Relaxed structures from a DFT study of NO adsorbed on Si(100)-(2×1), with one OH and one H on each dimer, and every OH on the same side of the row

They can include metastable forms and reference structures, such as a clean host or a free molecule. Learned potentials proposed many of the starting structures, and made any amorphous part.

A slab (H24NO5Si56, net moment 1 μB), relaxed in r2SCAN+rVV10 with the first 32 atoms held:
86
Lattice="10.8715 0 0 0 10.8715 0 0 0 28" pbc="T T F"
H 0.806 0.806 5.006
H 6.239 0.804 5
H 1.912 1.912 5.006
H 7.35 1.914 5
H 3.524 3.524 5.006
H 8.957 3.522 5
H 4.63 4.63 5.006
H 10.068 4.632 5
H 0.804 6.239 5
H 6.242 6.242 5.006
H 7.348 7.348 5.006
H 1.914 7.35 5
H 3.522 8.957 5
H 8.959 8.959 5.006
H 4.632 10.068 5
H 10.066 10.066 5.006
Si 0 0 5.928
Si 5.436 0 5.928
Si 2.718 2.718 5.928
Si 8.154 2.718 5.928
Si 0 5.436 5.928
Si 5.436 5.436 5.928
Si 2.718 8.154 5.928
Si 8.154 8.154 5.928
Si 4.077 1.359 7.287
Si 9.513 1.359 7.287
Si 1.359 4.077 7.287
Si 6.795 4.077 7.287
Si 4.077 6.795 7.287
Si 9.513 6.795 7.287
Si 1.359 9.513 7.287
Si 6.795 9.513 7.287
Si 8.131 0.021 8.643
Si 5.452 2.695 8.644
Si 10.85 2.743 8.644
Si 8.18 5.418 8.643
Si 2.694 5.457 8.644
Si 0.02 8.126 8.643
Si 5.414 8.177 8.644
Si 2.741 10.855 8.643
Si 1.364 1.368 9.923
Si 4.065 4.069 9.926
Si 6.801 6.8 9.921
Si 9.506 9.502 9.92
Si 6.792 1.358 10.076
Si 9.521 4.087 10.081
Si 1.354 6.787 10.083
Si 4.078 9.517 10.077
Si 5.456 5.414 11.22
Si 0.019 10.848 11.216
Si 2.708 2.722 11.27
Si 8.155 8.149 11.261
Si 8.159 2.72 11.458
Si 0.008 5.431 11.505
Si 2.719 8.15 11.463
Si 5.438 10.87 11.481
Si 9.588 1.272 12.666
Si 4.012 1.426 12.732
Si 6.737 4.138 12.722
Si 4.154 6.707 12.676
Si 9.452 6.869 12.749
Si 6.857 9.445 12.748
Si 1.296 9.573 12.722
Si 1.419 4.002 12.791
Si 2.222 0.49 13.936
Si 0.472 2.161 13.946
Si 4.947 3.217 13.94
Si 3.251 4.942 13.95
Si 7.644 5.939 13.938
Si 5.911 7.63 13.933
Si 10.364 8.681 13.944
Si 8.658 10.394 13.936
H 2.576 0.119 15.341
H 5.319 2.856 15.341
H 7.978 5.57 15.348
H 10.728 8.361 15.357
O 10.707 2.389 15.472
O 2.851 5.42 15.497
N 0.114 5.532 15.459
O 5.315 7.947 15.46
O 8.202 10.855 15.468
H 8.761 0.661 15.865
H 3.401 6.127 15.854
H 5.851 8.515 16.022
H 0.343 2.915 16.097
O 10.809 5.258 16.56

A slab (H24NO5Si56, net moment 1 μB), relaxed in r2SCAN+rVV10 with the first 32 atoms held:
86
Lattice="10.8715 0 0 0 10.8715 0 0 0 28" pbc="T T F"
H 0.806 0.806 5.006
H 6.239 0.804 5
H 1.912 1.912 5.006
H 7.35 1.914 5
H 3.524 3.524 5.006
H 8.957 3.522 5
H 4.63 4.63 5.006
H 10.068 4.632 5
H 0.804 6.239 5
H 6.242 6.242 5.006
H 7.348 7.348 5.006
H 1.914 7.35 5
H 3.522 8.957 5
H 8.959 8.959 5.006
H 4.632 10.068 5
H 10.066 10.066 5.006
Si 0 0 5.928
Si 5.436 0 5.928
Si 2.718 2.718 5.928
Si 8.154 2.718 5.928
Si 0 5.436 5.928
Si 5.436 5.436 5.928
Si 2.718 8.154 5.928
Si 8.154 8.154 5.928
Si 4.077 1.359 7.287
Si 9.513 1.359 7.287
Si 1.359 4.077 7.287
Si 6.795 4.077 7.287
Si 4.077 6.795 7.287
Si 9.513 6.795 7.287
Si 1.359 9.513 7.287
Si 6.795 9.513 7.287
Si 8.13 0.022 8.644
Si 5.45 2.695 8.644
Si 10.852 2.741 8.644
Si 8.181 5.418 8.643
Si 2.694 5.457 8.645
Si 0.02 8.126 8.643
Si 5.413 8.179 8.643
Si 2.743 10.855 8.644
Si 1.366 1.368 9.925
Si 4.064 4.069 9.928
Si 6.801 6.802 9.918
Si 9.506 9.503 9.917
Si 6.787 1.357 10.077
Si 9.522 4.084 10.079
Si 1.356 6.79 10.083
Si 4.08 9.518 10.079
Si 5.458 5.415 11.216
Si 0.024 10.844 11.214
Si 2.709 2.722 11.278
Si 8.152 8.153 11.258
Si 8.158 2.717 11.455
Si 0.009 5.43 11.498
Si 2.721 8.154 11.466
Si 5.436 10.87 11.491
Si 9.588 1.265 12.656
Si 4.01 1.429 12.746
Si 6.739 4.138 12.716
Si 4.158 6.708 12.672
Si 9.448 6.865 12.734
Si 1.298 9.576 12.729
Si 1.419 4.007 12.794
Si 6.86 9.443 12.757
Si 0.452 2.171 13.948
Si 4.954 3.223 13.941
Si 7.654 5.933 13.935
Si 5.917 7.62 13.934
Si 10.371 8.663 13.941
Si 8.669 10.389 13.942
Si 2.21 0.502 13.951
Si 3.253 4.949 13.952
H 5.356 2.865 15.333
H 8.006 5.564 15.34
H 10.74 8.301 15.344
H 2.563 0.124 15.354
O 10.633 2.418 15.446
O 2.855 5.457 15.492
O 5.311 7.926 15.461
O 8.233 10.87 15.472
H 8.776 0.709 15.832
H 3.42 6.159 15.837
H 5.853 8.472 16.038
H 0.296 2.828 16.134
N 2.78 3.119 16.771
O 1.857 3.22 17.447

A slab (H24NO5Si56, net moment 1 μB), relaxed in r2SCAN+rVV10 with the first 32 atoms held:
86
Lattice="10.8715 0 0 0 10.8715 0 0 0 28" pbc="T T F"
H 0.806 0.806 5.006
H 6.239 0.804 5
H 1.912 1.912 5.006
H 7.35 1.914 5
H 3.524 3.524 5.006
H 8.957 3.522 5
H 4.63 4.63 5.006
H 10.068 4.632 5
H 0.804 6.239 5
H 6.242 6.242 5.006
H 7.348 7.348 5.006
H 1.914 7.35 5
H 3.522 8.957 5
H 8.959 8.959 5.006
H 4.632 10.068 5
H 10.066 10.066 5.006
Si 0 0 5.928
Si 5.436 0 5.928
Si 2.718 2.718 5.928
Si 8.154 2.718 5.928
Si 0 5.436 5.928
Si 5.436 5.436 5.928
Si 2.718 8.154 5.928
Si 8.154 8.154 5.928
Si 4.077 1.359 7.287
Si 9.513 1.359 7.287
Si 1.359 4.077 7.287
Si 6.795 4.077 7.287
Si 4.077 6.795 7.287
Si 9.513 6.795 7.287
Si 1.359 9.513 7.287
Si 6.795 9.513 7.287
Si 8.135 0.007 8.641
Si 5.451 2.702 8.637
Si 10.862 2.737 8.64
Si 8.164 5.421 8.642
Si 2.733 10.862 8.636
Si 2.696 5.461 8.651
Si 0.028 8.127 8.652
Si 5.413 8.175 8.652
Si 1.361 1.357 9.937
Si 4.076 4.077 9.929
Si 6.766 6.77 9.945
Si 9.498 9.488 9.933
Si 6.796 1.358 10.048
Si 9.527 4.089 10.046
Si 1.383 6.809 10.102
Si 4.082 9.55 10.064
Si 0.008 10.839 11.239
Si 2.724 2.726 11.26
Si 5.43 5.393 11.291
Si 8.116 8.13 11.266
Si 8.199 2.684 11.405
Si 5.422 0.042 11.476
Si 10.851 5.453 11.469
Si 2.752 8.211 11.482
Si 9.568 1.251 12.695
Si 1.357 3.97 12.699
Si 6.807 4.065 12.677
Si 4.15 6.761 12.713
Si 9.426 6.871 12.748
Si 6.861 9.49 12.68
Si 3.994 1.456 12.767
Si 1.29 9.585 12.752
Si 2.864 5.231 13.948
Si 2.193 0.515 13.965
Si 0.447 2.19 13.951
Si 7.791 5.734 13.995
Si 10.358 8.661 13.959
Si 8.627 10.355 13.956
Si 5.225 3.014 14.056
N 4.19 4.316 14.634
Si 5.663 6.66 14.553
H 5.858 2.348 15.227
O 1.988 5.939 15.158
H 8.343 5.161 15.26
H 2.553 0.15 15.368
O 4.994 5.315 15.374
H 10.709 8.306 15.365
O 10.754 2.573 15.467
O 8.108 10.777 15.475
H 6.124 8.562 15.679
H 2.491 6.45 15.8
O 5.575 7.774 15.751
H 0.359 3.256 15.949
H 8.641 0.549 15.952

A slab (H24NO5Si56, net moment 1 μB), relaxed in r2SCAN+rVV10 with the first 32 atoms held:
86
Lattice="10.8715 0 0 0 10.8715 0 0 0 28" pbc="T T F"
H 0.806 0.806 5.006
H 6.239 0.804 5
H 1.912 1.912 5.006
H 7.35 1.914 5
H 3.524 3.524 5.006
H 8.957 3.522 5
H 4.63 4.63 5.006
H 10.068 4.632 5
H 0.804 6.239 5
H 6.242 6.242 5.006
H 7.348 7.348 5.006
H 1.914 7.35 5
H 3.522 8.957 5
H 8.959 8.959 5.006
H 4.632 10.068 5
H 10.066 10.066 5.006
Si 0 0 5.928
Si 5.436 0 5.928
Si 2.718 2.718 5.928
Si 8.154 2.718 5.928
Si 0 5.436 5.928
Si 5.436 5.436 5.928
Si 2.718 8.154 5.928
Si 8.154 8.154 5.928
Si 4.077 1.359 7.287
Si 9.513 1.359 7.287
Si 1.359 4.077 7.287
Si 6.795 4.077 7.287
Si 4.077 6.795 7.287
Si 9.513 6.795 7.287
Si 1.359 9.513 7.287
Si 6.795 9.513 7.287
Si 8.132 0.024 8.644
Si 5.458 2.7 8.643
Si 10.849 2.74 8.644
Si 8.172 5.413 8.644
Si 2.696 5.46 8.644
Si 0.025 8.134 8.643
Si 5.413 8.176 8.644
Si 2.738 10.846 8.643
Si 1.355 1.353 9.92
Si 4.079 4.083 9.923
Si 6.788 6.79 9.924
Si 9.517 9.516 9.921
Si 6.796 1.364 10.077
Si 9.51 4.077 10.078
Si 1.363 6.8 10.081
Si 4.074 9.509 10.081
Si 2.732 2.7 11.225
Si 8.172 8.136 11.227
Si 5.435 5.434 11.26
Si 0.006 10.863 11.254
Si 8.155 2.718 11.482
Si 0.005 5.434 11.468
Si 2.724 8.149 11.492
Si 5.439 10.87 11.467
Si 9.579 1.286 12.737
Si 4.016 1.424 12.722
Si 1.436 3.994 12.688
Si 6.728 4.144 12.737
Si 9.451 6.856 12.727
Si 6.872 9.43 12.689
Si 1.3 9.581 12.743
Si 4.142 6.719 12.76
Si 2.218 0.518 13.938
Si 0.503 2.226 13.938
Si 4.934 3.213 13.944
Si 7.655 5.941 13.945
Si 5.951 7.662 13.947
Si 10.368 8.655 13.938
Si 8.638 10.352 13.937
Si 3.202 4.902 13.955
H 2.586 0.189 15.347
H 5.294 2.837 15.344
H 8.027 5.581 15.347
H 10.717 8.284 15.346
O 0.011 2.647 15.471
O 2.676 5.212 15.5
O 5.499 8.131 15.483
O 8.065 10.694 15.466
H 2.806 6.118 15.816
H 0.572 3.286 15.923
N 2.774 8.181 15.941
H 6.065 8.8 15.885
H 8.594 0.426 15.997
O 2.711 8.758 16.927
